Relaxed surfaces of MgCu2 (Fd-3m)

Miller indices refer to the conventional cell with roughly a = 7.0 Å. A slab's termination, or an adsorbate's site, needn't be the most stable one. Unless it was free, the lattice is the bulk crystal's, which may come from another functional.

A (311) slab with O added as an adsorbate (Cu32Mg16O), relaxed in RPBE with the first 27 atoms held:
49
Lattice="5.0394 0 0 0 16.7139 0 0 0 22.9153" pbc="T T F"
Cu 3.78 3.404 6.125
Mg 1.26 7.334 6.776
Mg 3.78 15.591 6.816
Cu 3.78 5.69 6.94
Cu 2.547 1.467 7.043
Cu 5.013 1.467 7.043
Mg 1.26 4.157 7.12
Cu 0.042 9.952 7.124
Cu 2.478 9.952 7.124
Cu 1.26 13.905 7.07
Mg 3.78 12.492 7.305
Cu 3.78 8.001 7.994
Cu 1.26 16.279 8.025
Mg 3.78 3.429 8.844
Mg 1.26 11.774 8.945
Cu 1.26 1.859 9.138
Cu 2.521 6.099 9.068
Cu 5.039 6.099 9.068
Cu 3.78 10.263 9.207
Cu 2.522 14.408 9.154
Cu 5.037 14.408 9.154
Mg 3.78 0.39 9.44
Mg 1.26 8.757 9.453
Cu 1.26 4.177 10.107
Cu 3.78 12.537 10.308
Mg 3.78 7.957 10.963
Mg 1.26 16.324 10.975
Cu 5.012 2.273 11.169
Cu 1.259 6.41 11.23
Cu 2.507 2.352 11.325
Cu 2.522 10.63 11.342
Cu 5.038 10.626 11.344
Cu 3.772 14.836 11.27
Mg 3.787 4.914 11.493
Mg 1.255 13.278 11.565
Cu 3.731 0.411 12.318
Cu 1.27 8.732 12.4
Mg 1.362 4.212 13.312
Cu 2.569 6.791 13.28
Cu 5.006 6.803 13.286
Mg 3.772 12.578 13.287
Cu 3.929 2.729 13.359
Cu 0.017 15.249 13.353
Cu 2.478 15.244 13.365
Cu 1.26 11.026 13.474
Mg 3.784 9.4 13.64
Mg 1.324 1.134 13.743
O 0.533 2.794 14.348
Cu 1.248 13.314 14.292

A (311) slab with O added as an adsorbate (Cu32Mg16O), relaxed in RPBE with the first 27 atoms held:
49
Lattice="5.0394 0 0 0 16.7139 0 0 0 22.9153" pbc="T T F"
Cu 3.78 3.404 6.125
Mg 1.26 7.334 6.776
Mg 3.78 15.591 6.816
Cu 3.78 5.69 6.94
Cu 2.547 1.467 7.043
Cu 5.013 1.467 7.043
Mg 1.26 4.157 7.12
Cu 0.042 9.952 7.124
Cu 2.478 9.952 7.124
Cu 1.26 13.905 7.07
Mg 3.78 12.492 7.305
Cu 3.78 8.001 7.994
Cu 1.26 16.279 8.025
Mg 3.78 3.429 8.844
Mg 1.26 11.774 8.945
Cu 1.26 1.859 9.138
Cu 2.521 6.099 9.068
Cu 5.039 6.099 9.068
Cu 3.78 10.263 9.207
Cu 2.522 14.408 9.154
Cu 5.037 14.408 9.154
Mg 3.78 0.39 9.44
Mg 1.26 8.757 9.453
Cu 1.26 4.177 10.107
Cu 3.78 12.537 10.308
Mg 3.78 7.957 10.963
Mg 1.26 16.324 10.975
Cu 1.26 6.417 11.225
Cu 2.53 2.309 11.257
Cu 5.029 2.309 11.257
Cu 2.521 10.63 11.341
Cu 5.038 10.63 11.341
Cu 3.78 14.838 11.261
Mg 3.78 4.921 11.487
Mg 1.26 13.273 11.565
Cu 3.78 0.405 12.337
Cu 1.26 8.737 12.395
Mg 1.26 4.272 13.259
Cu 2.565 6.814 13.277
Cu 4.995 6.814 13.277
Mg 3.78 12.568 13.291
Cu 3.78 2.737 13.384
Cu 0.026 15.219 13.351
Cu 2.494 15.219 13.351
Cu 1.26 11.022 13.473
Mg 3.78 9.406 13.643
Mg 1.26 1.036 13.765
Cu 1.26 13.302 14.302
O 1.26 2.794 14.431

A (111) slab with O added as an adsorbate (Cu8Mg4O), relaxed in RPBE with the first 6 atoms held:
13
Lattice="5.0394 0 0 -2.5197 4.3643 0 0 0 21.0064" pbc="T T F"
Cu 1.26 0.704 6.024
Cu -0.021 2.921 6.024
Cu 2.54 2.921 6.024
Mg 3.78 0.727 7.453
Cu 1.26 2.182 7.967
Mg -1.26 3.637 8.482
Cu 1.258 3.692 9.925
Cu 0.008 1.527 10.043
Cu 2.52 1.474 10.078
Mg -1.218 3.634 11.568
Cu 3.822 0.685 12.068
Mg 1.459 2.208 12.555
O 2.475 3.814 13.002

A (111) slab with O added as an adsorbate (Cu8Mg4O), relaxed in RPBE with the first 6 atoms held:
13
Lattice="5.0394 0 0 -2.5197 4.3643 0 0 0 21.0064" pbc="T T F"
Cu 1.26 0.704 6.024
Cu -0.021 2.921 6.024
Cu 2.54 2.921 6.024
Mg 3.78 0.727 7.453
Cu 1.26 2.182 7.967
Mg -1.26 3.637 8.482
Cu 0.01 1.419 9.985
Cu 2.51 1.419 9.985
Cu 1.26 3.616 10.087
Mg -1.26 3.719 11.544
Cu 3.78 0.758 12.078
Mg 1.26 2.371 12.606
O -1.26 2.421 13.009

A (100) slab with O added as an adsorbate (Cu24Mg12O), relaxed in RPBE with the first 25 atoms held:
37
Lattice="7.1268 0 0 0 7.1268 0 0 0 25.0103" pbc="T T F"
Mg 6.236 0.891 6.162
Cu 3.633 0.135 6.907
Cu 1.712 1.647 6.907
Cu 6.99 3.494 6.903
Cu 5.481 5.415 6.903
Mg 4.295 2.832 7.568
Mg 1.05 6.077 7.568
Cu 1.771 3.558 8.574
Cu 3.574 5.351 8.574
Cu 7.122 1.788 8.666
Cu 5.35 7.121 8.666
Mg 2.673 0.891 9.477
Mg 6.236 4.454 9.472
Cu 3.555 3.553 10.345
Cu 1.79 5.356 10.345
Cu 0.014 0.007 10.388
Cu 5.331 1.775 10.388
Mg 0.895 2.673 11.255
Mg 4.45 6.236 11.255
Cu 5.331 3.57 12.122
Cu 0.014 5.338 12.122
Cu 3.555 1.792 12.165
Cu 1.79 7.116 12.165
Mg 6.236 0.891 13.039
Mg 2.673 4.454 13.033
Cu 5.342 5.366 13.807
Cu 1.796 1.823 13.907
Cu 7.107 3.555 13.864
Cu 3.551 7.109 13.959
Mg 1.048 6.352 14.943
Mg 4.244 2.394 15.161
Cu 5.529 7.051 15.548
Cu 7.103 1.766 15.585
Cu 1.616 3.716 15.633
Cu 3.588 5.26 15.602
Mg 6.164 4.399 16.434
O 4.352 3.745 16.566

A (100) slab with O added as an adsorbate (Cu24Mg12O), relaxed in RPBE with the first 25 atoms held:
37
Lattice="7.1268 0 0 0 7.1268 0 0 0 25.0103" pbc="T T F"
Mg 6.236 0.891 6.162
Cu 3.633 0.135 6.907
Cu 1.712 1.647 6.907
Cu 6.99 3.494 6.903
Cu 5.481 5.415 6.903
Mg 4.295 2.832 7.568
Mg 1.05 6.077 7.568
Cu 1.771 3.558 8.574
Cu 3.574 5.351 8.574
Cu 7.122 1.788 8.666
Cu 5.35 7.121 8.666
Mg 2.673 0.891 9.477
Mg 6.236 4.454 9.472
Cu 3.555 3.553 10.345
Cu 1.79 5.356 10.345
Cu 0.014 0.007 10.388
Cu 5.331 1.775 10.388
Mg 0.895 2.673 11.255
Mg 4.45 6.236 11.255
Cu 5.331 3.57 12.122
Cu 0.014 5.338 12.122
Cu 3.555 1.792 12.165
Cu 1.79 7.116 12.165
Mg 6.236 0.891 13.039
Mg 2.673 4.454 13.033
Cu 5.331 5.372 13.841
Cu 1.767 1.783 13.905
Cu 7.084 3.595 13.871
Cu 3.587 7.111 13.926
Mg 4.325 2.529 14.858
Mg 1.033 6.361 14.857
Cu 6.996 1.852 15.56
Cu 1.711 3.693 15.555
Cu 3.578 5.23 15.727
Cu 5.453 7.115 15.738
Mg 6.345 4.337 16.527
O 5.02 5.664 16.925
